Relaxed crystal structures

La4ON2 (R-3m), relaxed in r2SCAN:
{"group": "R-3m", "cell": {"a": 3.686, "c": 38.271}, "sites": [["La", "6c", 0, 0, 0.1162], ["La", "6c", 0, 0, 0.2927], ["O", "3a", 0, 0, 0], ["N", "6c", 0, 0, 0.4116]]}

La4ON2 (I4/mmm), relaxed in r2SCAN:
{"group": "I4/mmm", "cell": {"a": 5.275, "c": 10.361}, "sites": [["La", "4c", 0, 0.5, 0], ["La", "4e", 0, 0, 0.2458], ["O", "2a", 0, 0, 0], ["N", "4d", 0, 0.5, 0.25]]}

La4ON2 (R-3m), relaxed in PBEsol:
{"group": "R-3m", "cell": {"a": 3.623, "c": 37.826}, "sites": [["La", "6c", 0, 0, 0.1163], ["La", "6c", 0, 0, 0.2928], ["O", "3a", 0, 0, 0], ["N", "6c", 0, 0, 0.4137]]}

Ti4Al2ON (P-3m1), relaxed in r2SCAN:
{"group": "P-3m1", "cell": {"a": 2.939, "c": 13.844}, "sites": [["Ti", "2d", "1/3", "2/3", 0.0937], ["Ti", "2d", "1/3", "2/3", 0.415], ["Al", "2d", "1/3", "2/3", 0.7483], ["O", "1a", 0, 0, 0], ["N", "1b", 0, 0, 0.5]]}

Zr8ON4 (P-4m2), relaxed in r2SCAN:
{"group": "P-4m2", "cell": {"a": 4.571, "c": 9.274}, "sites": [["Zr", "2e", 0, 0, 0.2488], ["Zr", "2f", 0.5, 0.5, 0.2552], ["Zr", "2g", 0, 0.5, 0.0129], ["Zr", "2g", 0, 0.5, 0.4863], ["O", "1a", 0, 0, 0], ["N", "1c", 0.5, 0.5, 0.5], ["N", "1d", 0, 0, 0.5], ["N", "2g", 0, 0.5, 0.2525]]}
